Relaxed structures from a DFT study of an adatom of H on free-standing monolayer phosphorene

They can include metastable forms and reference structures, such as a clean host or a free molecule. Learned potentials proposed many of the starting structures, and made any amorphous part.

A slab (HP144, charge -2, net moment 1 μB), relaxed in r2SCAN+rVV10:
145
Lattice="19.7268 0 0 0 27.5215 0 0 0 18" pbc="T T F"
P 3.362 4.336 7.498
P 4.974 7.328 7.536
P 8.246 7.328 7.534
P 3.302 8.768 7.538
P 6.612 8.81 7.529
P 9.896 8.786 7.538
P 1.647 11.878 7.533
P 4.938 11.882 7.529
P 8.231 11.887 7.531
P 11.516 11.886 7.529
P 14.8 11.881 7.535
P 18.086 11.877 7.537
P 0.002 13.346 7.538
P 3.29 13.348 7.535
P 16.443 13.348 7.537
P 6.582 13.352 7.533
P 9.873 13.356 7.531
P 13.158 13.353 7.532
P 11.489 16.454 7.545
P 14.78 16.459 7.545
P 18.073 16.461 7.549
P 8.243 2.725 7.591
P 11.531 2.702 7.63
P 1.736 2.8 7.598
P 4.942 2.786 7.558
P 6.615 4.209 7.564
P 9.9 4.179 7.583
P 13.186 4.16 7.622
P 1.661 7.287 7.561
P 11.53 7.305 7.556
P 14.819 7.28 7.574
P 18.095 7.271 7.589
P 0.007 8.747 7.559
P 16.46 8.749 7.564
P 13.183 8.759 7.551
P 1.635 16.464 7.555
P 4.922 16.462 7.555
P 8.206 16.46 7.55
P 3.279 17.933 7.573
P 6.564 17.931 7.569
P 9.848 17.927 7.561
P 13.131 17.923 7.558
P 16.425 17.927 7.561
P 19.716 17.931 7.57
P 1.631 21.049 7.63
P 11.466 21.043 7.609
P 14.745 21.005 7.589
P 18.062 21.034 7.617
P 4.904 21.068 7.635
P 8.184 21.059 7.621
P 9.831 22.52 7.642
P 13.119 22.498 7.631
P 16.39 22.477 7.636
P 14.808 2.664 7.705
P 16.508 4.066 7.718
P 19.724 4.158 7.652
P 3.259 22.535 7.685
P 6.547 22.535 7.659
P 19.705 22.512 7.668
P 8.184 25.626 7.675
P 11.489 25.622 7.69
P 4.866 25.654 7.725
P 6.536 27.095 7.66
P 9.84 27.086 7.666
P 13.138 27.082 7.734
P 18.159 2.601 7.825
P 14.787 25.626 7.766
P 18.047 25.608 7.811
P 1.59 25.667 7.846
P 3.227 27.133 7.782
P 16.423 27.09 7.847
P 19.662 27.096 8.064
P 3.341 5.043 9.619
P 6.605 5.057 9.65
P 4.969 6.531 9.633
P 8.249 6.517 9.636
P 0.012 9.592 9.644
P 3.304 9.594 9.63
P 6.6 9.612 9.628
P 9.881 9.61 9.637
P 13.166 9.6 9.644
P 16.448 9.597 9.65
P 1.656 11.059 9.629
P 4.944 11.067 9.626
P 8.241 11.083 9.634
P 11.526 11.072 9.633
P 14.807 11.068 9.637
P 18.095 11.061 9.636
P 3.285 14.158 9.636
P 6.574 14.158 9.636
P 9.863 14.16 9.637
P 13.147 14.163 9.637
P 16.434 14.163 9.637
P 19.722 14.16 9.636
P 1.641 15.626 9.644
P 4.929 15.625 9.645
P 8.217 15.625 9.645
P 11.502 15.63 9.644
P 14.789 15.631 9.642
P 18.078 15.628 9.642
P 9.832 0.439 9.741
P 6.544 0.493 9.708
P 8.212 1.921 9.691
P 11.476 1.899 9.74
P 4.925 1.975 9.673
P 1.665 2.101 9.653
P 0.039 5.02 9.724
P 9.881 5.042 9.665
P 13.165 5.028 9.698
P 1.681 6.495 9.662
P 11.528 6.502 9.661
P 14.818 6.485 9.682
P 18.111 6.484 9.698
P 3.274 18.721 9.681
P 6.559 18.723 9.678
P 9.84 18.719 9.673
P 13.12 18.708 9.67
P 16.413 18.714 9.67
P 19.707 18.718 9.678
P 1.626 20.185 9.706
P 4.916 20.191 9.71
P 8.2 20.191 9.702
P 11.483 20.183 9.695
P 14.762 20.174 9.682
P 18.058 20.182 9.698
P 13.101 0.425 9.812
P 3.233 0.601 9.796
P 14.728 1.902 9.809
P 16.462 5.018 9.758
P 16.359 23.185 9.76
P 19.698 23.239 9.789
P 3.279 23.295 9.806
P 6.55 23.33 9.768
P 9.824 23.315 9.753
P 13.1 23.274 9.752
P 18 24.642 9.831
P 14.762 24.713 9.824
P 4.901 24.797 9.806
P 8.193 24.799 9.769
P 11.478 24.765 9.774
P 16.37 0.449 9.927
P 1.608 24.739 9.878
P 18.067 1.874 9.976
P 19.549 0.226 10.192
H 18.467 26.805 10.502

A slab (HP144, charge +1), relaxed in HSE06:
145
Lattice="19.7035 0 0 0 27.4992 0 0 0 18" pbc="T T F"
P 1.645 2.742 7.527
P 4.93 2.702 7.542
P 8.212 2.697 7.546
P 11.492 2.697 7.546
P 14.774 2.703 7.542
P 18.059 2.742 7.527
P 0 4.21 7.538
P 3.302 4.193 7.533
P 6.573 4.171 7.543
P 9.852 4.17 7.542
P 13.131 4.171 7.543
P 16.402 4.193 7.533
P 0 26.985 7.469
P 3.29 27.065 7.546
P 16.414 27.065 7.546
P 1.643 7.311 7.564
P 4.927 7.301 7.564
P 8.21 7.294 7.564
P 11.494 7.294 7.564
P 14.776 7.301 7.564
P 18.061 7.311 7.564
P 0 8.779 7.572
P 3.289 8.775 7.574
P 6.571 8.768 7.576
P 9.852 8.764 7.576
P 13.132 8.768 7.576
P 16.415 8.775 7.574
P 1.643 11.889 7.619
P 4.928 11.887 7.618
P 8.211 11.885 7.618
P 11.493 11.885 7.618
P 14.776 11.887 7.618
P 18.061 11.889 7.619
P 0 13.357 7.636
P 3.286 13.356 7.636
P 6.57 13.355 7.637
P 9.852 13.354 7.637
P 13.134 13.355 7.637
P 16.418 13.356 7.636
P 0 22.474 7.64
P 6.568 22.501 7.648
P 9.852 22.503 7.647
P 13.135 22.501 7.648
P 1.672 25.564 7.587
P 4.937 25.599 7.587
P 8.213 25.605 7.593
P 11.49 25.605 7.593
P 14.766 25.599 7.587
P 18.031 25.564 7.587
P 6.573 27.078 7.569
P 9.852 27.08 7.573
P 13.131 27.078 7.569
P 1.644 16.458 7.666
P 4.929 16.46 7.667
P 8.211 16.463 7.667
P 11.493 16.463 7.667
P 14.775 16.46 7.667
P 18.06 16.458 7.666
P 0 17.924 7.676
P 3.286 17.926 7.675
P 6.569 17.93 7.674
P 9.852 17.932 7.674
P 13.135 17.93 7.674
P 16.418 17.926 7.675
P 1.648 21.014 7.658
P 4.929 21.029 7.662
P 8.211 21.033 7.66
P 11.493 21.033 7.66
P 14.774 21.029 7.661
P 18.056 21.014 7.658
P 3.282 22.49 7.653
P 16.421 22.49 7.653
P 0 0.605 9.384
P 3.303 0.401 9.619
P 6.574 0.416 9.642
P 9.852 0.42 9.645
P 13.13 0.416 9.642
P 16.4 0.401 9.619
P 1.718 1.945 9.628
P 4.933 1.888 9.627
P 8.212 1.892 9.632
P 11.492 1.892 9.632
P 14.77 1.888 9.627
P 17.986 1.945 9.628
P 0 5.015 9.619
P 3.284 5.002 9.615
P 6.569 4.987 9.625
P 9.852 4.984 9.624
P 13.135 4.987 9.625
P 16.42 5.002 9.615
P 1.647 6.476 9.636
P 4.933 6.463 9.637
P 8.212 6.455 9.636
P 11.492 6.455 9.636
P 14.771 6.463 9.637
P 18.056 6.476 9.636
P 0 9.573 9.66
P 3.285 9.571 9.661
P 6.569 9.566 9.663
P 9.852 9.564 9.664
P 13.135 9.566 9.663
P 16.418 9.571 9.662
P 1.643 11.04 9.684
P 4.929 11.038 9.684
P 8.211 11.034 9.684
P 11.492 11.034 9.684
P 14.775 11.038 9.685
P 18.06 11.04 9.684
P 0 14.153 9.723
P 3.286 14.153 9.723
P 6.57 14.153 9.724
P 9.852 14.154 9.724
P 13.134 14.154 9.724
P 16.418 14.153 9.723
P 1.643 15.622 9.737
P 4.928 15.623 9.738
P 8.211 15.624 9.738
P 11.493 15.624 9.738
P 14.776 15.623 9.738
P 18.061 15.622 9.737
P 1.642 20.212 9.742
P 4.927 20.22 9.745
P 8.21 20.225 9.744
P 11.494 20.226 9.744
P 14.777 20.22 9.745
P 18.061 20.212 9.742
P 0 23.318 9.706
P 3.294 23.34 9.721
P 16.41 23.34 9.721
P 6.571 23.351 9.715
P 9.852 23.351 9.714
P 13.133 23.351 9.715
P 1.636 24.792 9.681
P 4.927 24.82 9.685
P 8.211 24.823 9.688
P 11.492 24.823 9.688
P 14.776 24.82 9.685
P 18.067 24.792 9.681
P 0 18.743 9.754
P 3.288 18.746 9.753
P 16.416 18.746 9.753
P 6.57 18.752 9.752
P 9.852 18.755 9.752
P 13.133 18.752 9.752
H 0 27.285 10.531

A slab (HP144, net moment 1 μB), relaxed in HSE06:
145
Lattice="19.7035 0 0 0 27.4992 0 0 0 18" pbc="T T F"
P 0 26.937 6.968
P 1.665 25.564 7.197
P 18.038 25.564 7.197
P 8.207 2.71 7.347
P 11.496 2.71 7.347
P 1.642 16.447 7.332
P 4.926 16.447 7.334
P 8.21 16.448 7.334
P 11.494 16.448 7.334
P 14.777 16.447 7.334
P 18.061 16.447 7.332
P 0 17.915 7.319
P 3.284 17.916 7.32
P 6.568 17.917 7.322
P 9.852 17.917 7.321
P 13.136 17.917 7.322
P 16.419 17.916 7.32
P 1.645 21.036 7.285
P 4.924 21.034 7.298
P 8.208 21.035 7.294
P 11.496 21.035 7.294
P 14.78 21.034 7.298
P 18.059 21.036 7.285
P 0 22.501 7.283
P 3.285 22.506 7.283
P 6.565 22.505 7.283
P 9.852 22.503 7.284
P 13.139 22.505 7.283
P 16.418 22.506 7.283
P 8.209 25.63 7.279
P 11.495 25.63 7.279
P 4.915 25.655 7.281
P 14.789 25.655 7.281
P 3.25 27.104 7.288
P 6.571 27.107 7.3
P 9.852 27.099 7.296
P 13.132 27.107 7.3
P 16.454 27.104 7.288
P 1.62 2.683 7.439
P 4.922 2.698 7.364
P 14.781 2.698 7.364
P 18.084 2.683 7.439
P 0 4.172 7.411
P 3.269 4.152 7.394
P 6.559 4.173 7.368
P 9.852 4.178 7.36
P 13.144 4.173 7.368
P 16.435 4.152 7.394
P 1.641 7.281 7.392
P 4.925 7.285 7.376
P 8.209 7.284 7.374
P 11.495 7.284 7.374
P 14.778 7.285 7.376
P 18.062 7.281 7.392
P 0 8.75 7.387
P 3.282 8.752 7.382
P 6.567 8.754 7.374
P 9.852 8.752 7.374
P 13.136 8.754 7.374
P 16.422 8.752 7.382
P 1.642 11.864 7.369
P 4.926 11.865 7.367
P 8.21 11.865 7.366
P 11.494 11.865 7.366
P 14.778 11.865 7.367
P 18.062 11.864 7.369
P 0 13.333 7.359
P 3.283 13.333 7.359
P 6.568 13.334 7.358
P 9.852 13.334 7.358
P 13.136 13.334 7.358
P 16.42 13.333 7.359
P 1.625 24.817 9.306
P 4.92 24.812 9.35
P 14.783 24.812 9.35
P 18.079 24.817 9.306
P 3.269 0.384 9.396
P 6.58 0.381 9.392
P 9.852 0.394 9.386
P 13.124 0.381 9.392
P 16.435 0.384 9.396
P 4.928 1.833 9.422
P 14.775 1.833 9.422
P 8.211 1.862 9.413
P 11.492 1.862 9.413
P 6.567 4.987 9.448
P 9.852 4.987 9.442
P 13.136 4.987 9.447
P 8.21 6.456 9.449
P 11.493 6.456 9.449
P 9.852 9.58 9.449
P 8.21 11.049 9.446
P 11.493 11.049 9.446
P 4.927 11.051 9.448
P 14.776 11.051 9.447
P 0 14.173 9.429
P 3.284 14.172 9.429
P 6.568 14.172 9.429
P 9.852 14.171 9.429
P 13.136 14.172 9.429
P 16.42 14.172 9.429
P 1.642 15.642 9.417
P 4.926 15.641 9.417
P 8.21 15.641 9.417
P 11.493 15.641 9.417
P 14.778 15.641 9.417
P 18.062 15.642 9.416
P 0 18.761 9.387
P 3.282 18.759 9.389
P 6.568 18.757 9.391
P 9.852 18.76 9.39
P 13.135 18.757 9.391
P 16.421 18.759 9.389
P 1.642 20.229 9.369
P 4.926 20.226 9.38
P 8.209 20.228 9.377
P 11.495 20.228 9.377
P 14.778 20.226 9.38
P 18.062 20.229 9.369
P 0 23.339 9.356
P 3.273 23.349 9.354
P 6.56 23.341 9.354
P 9.852 23.333 9.356
P 13.143 23.341 9.354
P 16.43 23.349 9.354
P 8.209 24.801 9.353
P 11.494 24.801 9.353
P 1.712 1.95 9.542
P 17.992 1.95 9.542
P 0 5.004 9.481
P 3.289 4.992 9.466
P 16.414 4.992 9.466
P 1.65 6.466 9.472
P 4.929 6.461 9.452
P 14.774 6.461 9.452
P 18.054 6.466 9.472
P 0 9.584 9.459
P 3.285 9.582 9.455
P 6.568 9.58 9.45
P 13.135 9.58 9.45
P 16.419 9.582 9.455
P 1.643 11.052 9.45
P 18.061 11.052 9.45
P 0 0.527 9.598
H 0 0.504 11.032

A slab (HP144, net moment 1 μB), relaxed in HSE06:
145
Lattice="19.7035 0 0 0 27.4992 0 0 0 18" pbc="T T F"
P 0 26.929 6.963
P 1.667 25.559 7.199
P 18.036 25.559 7.199
P 4.926 7.271 7.345
P 8.209 7.27 7.344
P 11.495 7.27 7.344
P 14.778 7.271 7.345
P 0 8.736 7.343
P 3.282 8.738 7.339
P 6.568 8.74 7.333
P 9.852 8.738 7.333
P 13.136 8.74 7.333
P 16.422 8.738 7.339
P 1.642 11.857 7.312
P 4.926 11.858 7.31
P 8.21 11.858 7.31
P 11.494 11.858 7.31
P 14.778 11.858 7.31
P 18.062 11.857 7.312
P 0 13.326 7.301
P 3.284 13.326 7.301
P 6.568 13.327 7.3
P 9.852 13.327 7.3
P 13.136 13.327 7.3
P 16.42 13.326 7.301
P 1.643 16.447 7.284
P 4.926 16.448 7.286
P 8.21 16.449 7.286
P 11.493 16.449 7.286
P 14.777 16.448 7.286
P 18.061 16.447 7.284
P 0 17.915 7.279
P 3.284 17.917 7.28
P 6.568 17.918 7.283
P 9.852 17.918 7.282
P 13.136 17.918 7.283
P 16.419 17.917 7.28
P 1.645 21.036 7.268
P 4.924 21.036 7.283
P 8.208 21.038 7.279
P 11.496 21.038 7.279
P 14.78 21.036 7.283
P 18.058 21.036 7.268
P 0 22.501 7.272
P 3.285 22.507 7.277
P 6.565 22.507 7.279
P 9.852 22.505 7.28
P 13.139 22.507 7.279
P 16.418 22.507 7.277
P 8.209 25.626 7.29
P 11.495 25.626 7.29
P 4.916 25.652 7.287
P 14.788 25.652 7.288
P 3.25 27.1 7.296
P 6.572 27.103 7.31
P 9.852 27.095 7.309
P 13.132 27.103 7.311
P 16.453 27.101 7.296
P 1.62 2.67 7.441
P 4.923 2.685 7.367
P 8.208 2.697 7.351
P 11.496 2.697 7.351
P 14.781 2.685 7.367
P 18.084 2.67 7.441
P 3.269 4.139 7.385
P 16.435 4.139 7.385
P 0 4.159 7.406
P 6.56 4.16 7.362
P 9.852 4.166 7.355
P 13.144 4.16 7.362
P 1.641 7.267 7.359
P 18.062 7.267 7.359
P 1.641 20.215 9.347
P 18.062 20.215 9.347
P 0 23.33 9.349
P 1.623 24.81 9.306
P 18.081 24.81 9.306
P 3.268 0.379 9.405
P 6.579 0.377 9.402
P 9.852 0.39 9.399
P 13.124 0.377 9.403
P 16.436 0.379 9.405
P 4.928 1.829 9.43
P 14.776 1.829 9.43
P 8.211 1.858 9.42
P 11.493 1.858 9.42
P 6.567 4.989 9.436
P 9.852 4.989 9.431
P 13.136 4.989 9.436
P 1.65 6.468 9.446
P 4.929 6.462 9.427
P 8.21 6.458 9.426
P 11.494 6.458 9.426
P 14.775 6.462 9.427
P 18.054 6.468 9.446
P 0 9.582 9.411
P 3.285 9.581 9.408
P 6.568 9.579 9.403
P 9.852 9.578 9.403
P 13.136 9.579 9.403
P 16.419 9.581 9.408
P 4.927 11.049 9.393
P 8.21 11.048 9.392
P 11.493 11.048 9.392
P 14.777 11.049 9.393
P 1.643 11.05 9.395
P 18.061 11.05 9.395
P 0 14.163 9.372
P 3.284 14.163 9.372
P 6.568 14.163 9.372
P 9.852 14.163 9.372
P 13.136 14.163 9.372
P 16.42 14.163 9.372
P 1.642 15.632 9.364
P 4.926 15.632 9.365
P 8.21 15.632 9.366
P 11.494 15.632 9.366
P 14.778 15.632 9.365
P 18.062 15.632 9.364
P 0 18.747 9.353
P 3.282 18.745 9.355
P 6.568 18.744 9.358
P 9.852 18.747 9.357
P 13.136 18.744 9.358
P 16.421 18.745 9.355
P 4.926 20.213 9.358
P 8.209 20.214 9.356
P 11.495 20.214 9.356
P 14.778 20.213 9.359
P 3.271 23.342 9.351
P 6.559 23.331 9.354
P 9.852 23.323 9.357
P 13.145 23.331 9.354
P 16.432 23.342 9.352
P 4.919 24.804 9.354
P 8.209 24.792 9.361
P 11.495 24.792 9.361
P 14.784 24.804 9.354
P 1.713 1.948 9.547
P 17.991 1.948 9.547
P 0 5.007 9.469
P 3.289 4.994 9.452
P 16.415 4.994 9.452
P 0 0.527 9.605
H 0 0.499 11.037

A slab (HP144, charge -1), relaxed in HSE06:
145
Lattice="19.7035 0 0 0 27.4992 0 0 0 18" pbc="T T F"
P 0 27.053 6.884
P 0 22.518 7.049
P 1.64 11.855 7.147
P 4.923 11.857 7.145
P 8.209 11.858 7.144
P 11.495 11.858 7.144
P 14.78 11.857 7.145
P 18.063 11.855 7.147
P 0 13.325 7.132
P 3.281 13.325 7.133
P 6.566 13.326 7.133
P 9.852 13.326 7.133
P 13.138 13.326 7.133
P 16.423 13.325 7.133
P 8.208 16.447 7.115
P 11.496 16.447 7.115
P 1.64 16.452 7.114
P 4.921 16.45 7.115
P 14.783 16.45 7.115
P 18.064 16.452 7.114
P 0 17.923 7.093
P 3.281 17.922 7.101
P 6.565 17.916 7.106
P 9.852 17.914 7.107
P 13.138 17.916 7.106
P 16.423 17.922 7.101
P 1.638 21.048 7.09
P 4.912 21.045 7.104
P 8.205 21.036 7.101
P 11.499 21.036 7.101
P 14.792 21.045 7.104
P 18.065 21.048 7.09
P 3.275 22.522 7.086
P 6.561 22.505 7.102
P 9.852 22.5 7.102
P 13.142 22.505 7.102
P 16.428 22.522 7.086
P 1.607 25.606 7.057
P 8.205 25.624 7.125
P 11.499 25.624 7.125
P 18.097 25.606 7.057
P 4.899 25.654 7.134
P 14.805 25.654 7.134
P 9.852 27.089 7.145
P 4.922 2.676 7.214
P 8.207 2.698 7.19
P 11.497 2.698 7.19
P 14.782 2.676 7.214
P 0 4.119 7.247
P 3.257 4.116 7.233
P 16.446 4.116 7.233
P 6.555 4.155 7.203
P 9.852 4.164 7.195
P 13.149 4.155 7.203
P 1.64 7.251 7.198
P 4.925 7.266 7.178
P 8.208 7.272 7.176
P 11.495 7.272 7.176
P 14.778 7.266 7.178
P 18.063 7.251 7.198
P 0 8.722 7.181
P 3.277 8.727 7.176
P 6.565 8.739 7.167
P 9.852 8.739 7.167
P 13.138 8.739 7.167
P 16.427 8.727 7.176
P 3.231 27.097 7.154
P 6.563 27.095 7.155
P 13.14 27.095 7.155
P 16.472 27.097 7.154
P 1.614 2.626 7.299
P 18.09 2.626 7.299
P 6.581 0.374 9.243
P 9.852 0.388 9.232
P 13.123 0.374 9.243
P 0 9.576 9.246
P 3.283 9.576 9.243
P 6.567 9.578 9.237
P 9.852 9.58 9.237
P 13.137 9.578 9.237
P 16.42 9.576 9.243
P 1.641 11.045 9.23
P 4.924 11.046 9.227
P 8.209 11.047 9.225
P 11.495 11.047 9.225
P 14.78 11.046 9.227
P 18.062 11.045 9.23
P 0 14.169 9.203
P 3.281 14.168 9.203
P 6.565 14.166 9.203
P 9.852 14.165 9.203
P 13.139 14.166 9.203
P 16.423 14.168 9.203
P 1.64 15.639 9.198
P 4.923 15.636 9.196
P 8.209 15.633 9.195
P 11.495 15.633 9.195
P 14.78 15.636 9.196
P 18.063 15.639 9.198
P 6.561 18.749 9.178
P 9.852 18.746 9.178
P 13.142 18.749 9.178
P 0 18.76 9.17
P 3.274 18.757 9.175
P 16.429 18.757 9.175
P 1.637 20.231 9.181
P 4.921 20.22 9.179
P 8.208 20.213 9.177
P 11.496 20.213 9.177
P 14.783 20.22 9.179
P 18.066 20.231 9.181
P 0 23.336 9.154
P 3.255 23.336 9.173
P 6.555 23.322 9.178
P 9.852 23.314 9.179
P 13.149 23.322 9.178
P 16.448 23.336 9.173
P 1.62 24.816 9.179
P 4.91 24.788 9.19
P 8.207 24.779 9.19
P 11.497 24.779 9.19
P 14.793 24.788 9.19
P 18.084 24.816 9.179
P 3.265 0.38 9.258
P 16.439 0.38 9.258
P 4.931 1.822 9.276
P 14.773 1.822 9.276
P 8.211 1.853 9.256
P 11.492 1.853 9.256
P 0 4.982 9.306
P 3.293 4.982 9.294
P 6.568 4.991 9.273
P 9.852 4.994 9.267
P 13.136 4.991 9.273
P 16.411 4.982 9.294
P 1.647 6.448 9.285
P 18.056 6.448 9.285
P 4.925 6.459 9.259
P 8.209 6.461 9.258
P 11.495 6.461 9.258
P 14.779 6.459 9.259
P 1.731 1.965 9.417
P 17.973 1.964 9.417
P 0 0.591 9.731
H 0 1.012 11.116

A slab (HP144, charge -1), relaxed in HSE06:
145
Lattice="19.7035 0 0 0 27.4992 0 0 0 18" pbc="T T F"
P 0 27.066 6.879
P 0 22.536 7.035
P 6.565 8.747 7.143
P 9.852 8.747 7.143
P 13.139 8.747 7.143
P 1.64 11.865 7.11
P 4.923 11.867 7.108
P 8.209 11.868 7.107
P 11.495 11.868 7.107
P 14.781 11.867 7.108
P 18.063 11.865 7.11
P 0 13.335 7.092
P 3.281 13.335 7.092
P 6.565 13.336 7.092
P 9.852 13.336 7.092
P 13.138 13.336 7.092
P 16.423 13.335 7.092
P 1.64 16.467 7.072
P 4.921 16.465 7.074
P 8.208 16.462 7.073
P 11.496 16.462 7.073
P 14.783 16.465 7.074
P 18.064 16.467 7.072
P 0 17.938 7.055
P 3.281 17.937 7.063
P 6.565 17.931 7.068
P 9.852 17.929 7.068
P 13.138 17.931 7.068
P 16.423 17.937 7.063
P 1.638 21.066 7.066
P 4.911 21.062 7.079
P 8.205 21.053 7.076
P 11.499 21.053 7.076
P 14.793 21.062 7.079
P 18.066 21.066 7.066
P 3.275 22.539 7.069
P 6.561 22.522 7.083
P 9.852 22.517 7.083
P 13.143 22.522 7.083
P 16.429 22.539 7.069
P 1.608 25.618 7.053
P 8.204 25.639 7.118
P 11.499 25.639 7.118
P 18.096 25.618 7.052
P 4.899 25.669 7.128
P 14.805 25.668 7.128
P 9.852 27.103 7.142
P 4.922 2.687 7.213
P 8.207 2.709 7.187
P 11.497 2.709 7.187
P 14.782 2.687 7.213
P 0 4.128 7.245
P 3.257 4.125 7.23
P 16.447 4.125 7.23
P 6.554 4.166 7.199
P 9.852 4.175 7.189
P 13.15 4.166 7.199
P 1.64 7.259 7.183
P 4.925 7.274 7.161
P 8.208 7.28 7.16
P 11.495 7.28 7.16
P 14.779 7.274 7.161
P 18.064 7.259 7.183
P 0 8.729 7.159
P 3.277 8.735 7.152
P 16.427 8.735 7.152
P 3.231 27.11 7.153
P 6.563 27.11 7.152
P 13.141 27.11 7.152
P 16.473 27.109 7.152
P 1.614 2.635 7.302
P 18.09 2.635 7.301
P 0 18.768 9.135
P 3.275 18.765 9.14
P 6.562 18.757 9.143
P 9.852 18.754 9.143
P 13.142 18.757 9.143
P 16.429 18.765 9.14
P 8.208 20.22 9.147
P 11.496 20.22 9.147
P 0 23.344 9.144
P 6.582 0.385 9.241
P 9.852 0.4 9.229
P 13.122 0.385 9.241
P 4.925 6.477 9.247
P 8.209 6.478 9.245
P 11.495 6.478 9.245
P 14.778 6.477 9.246
P 0 9.593 9.22
P 3.283 9.594 9.215
P 6.567 9.596 9.209
P 9.852 9.597 9.209
P 13.137 9.596 9.209
P 16.42 9.594 9.215
P 1.642 11.062 9.197
P 4.924 11.064 9.193
P 8.209 11.065 9.191
P 11.495 11.065 9.191
P 14.78 11.064 9.193
P 18.062 11.062 9.197
P 0 14.182 9.161
P 3.281 14.181 9.161
P 6.565 14.179 9.161
P 9.852 14.178 9.161
P 13.139 14.179 9.161
P 16.423 14.181 9.161
P 4.923 15.648 9.153
P 8.209 15.646 9.152
P 11.495 15.646 9.152
P 14.78 15.648 9.153
P 1.64 15.651 9.155
P 18.063 15.651 9.155
P 1.638 20.239 9.152
P 4.921 20.228 9.15
P 14.783 20.228 9.15
P 18.066 20.239 9.152
P 3.256 23.344 9.16
P 6.556 23.33 9.163
P 9.852 23.322 9.164
P 13.148 23.33 9.163
P 16.448 23.344 9.16
P 1.62 24.824 9.173
P 4.911 24.796 9.181
P 8.207 24.788 9.18
P 11.497 24.788 9.18
P 14.793 24.796 9.181
P 18.083 24.824 9.172
P 3.265 0.391 9.258
P 16.439 0.391 9.257
P 4.931 1.834 9.275
P 14.773 1.834 9.275
P 8.211 1.865 9.254
P 11.493 1.865 9.254
P 0 4.999 9.3
P 3.293 4.999 9.287
P 6.568 5.008 9.266
P 9.852 5.011 9.259
P 13.136 5.008 9.266
P 16.411 4.999 9.287
P 1.647 6.466 9.273
P 18.056 6.466 9.273
P 1.732 1.977 9.421
P 17.971 1.976 9.42
P 0 0.604 9.732
H 0 1.015 11.121

A slab (HP144, charge +1), relaxed in rev-vdW-DF2:
145
Lattice="19.8523 0 0 0 27.2467 0 0 0 18" pbc="T T F"
P 0 26.763 7.444
P 1.659 2.7 7.546
P 18.194 2.7 7.546
P 0 4.192 7.549
P 3.327 4.176 7.547
P 16.525 4.176 7.547
P 3.311 26.845 7.537
P 16.541 26.844 7.536
P 4.967 2.66 7.558
P 8.273 2.654 7.56
P 11.579 2.654 7.56
P 14.886 2.66 7.558
P 6.622 4.152 7.563
P 9.926 4.152 7.563
P 13.231 4.152 7.563
P 1.656 7.217 7.59
P 4.965 7.207 7.588
P 8.272 7.199 7.587
P 11.58 7.199 7.587
P 14.887 7.207 7.588
P 18.196 7.216 7.59
P 0 8.708 7.583
P 3.314 8.705 7.586
P 6.622 8.697 7.589
P 9.926 8.693 7.59
P 13.231 8.697 7.589
P 16.538 8.705 7.586
P 1.656 11.745 7.607
P 4.965 11.744 7.606
P 8.273 11.741 7.605
P 11.579 11.741 7.605
P 14.887 11.744 7.606
P 18.197 11.745 7.607
P 0 13.237 7.605
P 3.311 13.237 7.606
P 6.62 13.236 7.606
P 9.926 13.236 7.606
P 13.232 13.236 7.606
P 16.541 13.237 7.606
P 1.656 16.277 7.605
P 4.966 16.279 7.606
P 8.273 16.282 7.606
P 11.579 16.282 7.606
P 14.886 16.279 7.606
P 18.196 16.277 7.605
P 0 17.769 7.609
P 3.311 17.77 7.608
P 6.618 17.775 7.606
P 9.926 17.777 7.606
P 13.234 17.775 7.606
P 16.541 17.77 7.608
P 1.66 20.802 7.584
P 4.967 20.818 7.59
P 8.273 20.823 7.59
P 11.58 20.823 7.59
P 14.886 20.818 7.59
P 18.192 20.802 7.584
P 0 22.287 7.583
P 3.307 22.304 7.594
P 6.617 22.317 7.588
P 9.926 22.319 7.586
P 13.235 22.316 7.588
P 16.545 22.304 7.593
P 1.683 25.316 7.556
P 18.17 25.316 7.556
P 4.972 25.354 7.558
P 8.274 25.359 7.563
P 11.578 25.359 7.563
P 14.88 25.354 7.558
P 6.621 26.856 7.556
P 9.926 26.857 7.56
P 13.231 26.856 7.556
P 0 0.596 9.42
P 3.326 0.366 9.669
P 6.624 0.38 9.686
P 9.926 0.384 9.688
P 13.229 0.38 9.686
P 16.526 0.366 9.668
P 1.734 1.942 9.695
P 4.97 1.877 9.686
P 8.274 1.881 9.688
P 11.579 1.881 9.688
P 14.882 1.876 9.686
P 18.118 1.942 9.695
P 0 4.945 9.68
P 3.31 4.933 9.679
P 6.618 4.917 9.695
P 9.926 4.914 9.695
P 13.234 4.917 9.695
P 16.543 4.933 9.679
P 1.659 6.431 9.711
P 4.97 6.419 9.71
P 8.273 6.41 9.709
P 11.579 6.411 9.709
P 14.882 6.418 9.71
P 18.193 6.431 9.711
P 0 9.471 9.712
P 3.311 9.47 9.715
P 6.619 9.465 9.719
P 9.926 9.462 9.72
P 13.234 9.465 9.719
P 16.542 9.47 9.715
P 1.656 10.963 9.729
P 4.967 10.961 9.729
P 8.274 10.958 9.728
P 11.579 10.958 9.728
P 14.886 10.961 9.729
P 18.196 10.963 9.729
P 0 14.01 9.731
P 3.311 14.01 9.731
P 6.62 14.011 9.733
P 9.926 14.011 9.733
P 13.232 14.011 9.732
P 16.542 14.01 9.731
P 1.655 15.503 9.731
P 4.965 15.504 9.732
P 8.273 15.506 9.732
P 11.58 15.506 9.733
P 14.887 15.504 9.732
P 18.197 15.503 9.731
P 0 18.549 9.732
P 3.313 18.552 9.731
P 6.62 18.559 9.729
P 9.926 18.562 9.729
P 13.232 18.559 9.729
P 16.54 18.551 9.731
P 1.655 20.041 9.714
P 4.964 20.05 9.719
P 14.889 20.049 9.719
P 18.197 20.041 9.714
P 8.272 20.056 9.719
P 11.58 20.056 9.719
P 0 23.066 9.705
P 3.318 23.092 9.718
P 6.62 23.104 9.711
P 9.926 23.104 9.709
P 13.233 23.104 9.711
P 16.534 23.091 9.718
P 1.647 24.566 9.688
P 4.964 24.596 9.694
P 8.273 24.6 9.696
P 11.58 24.6 9.697
P 14.889 24.596 9.694
P 18.205 24.565 9.688
H 0.001 26.984 10.556
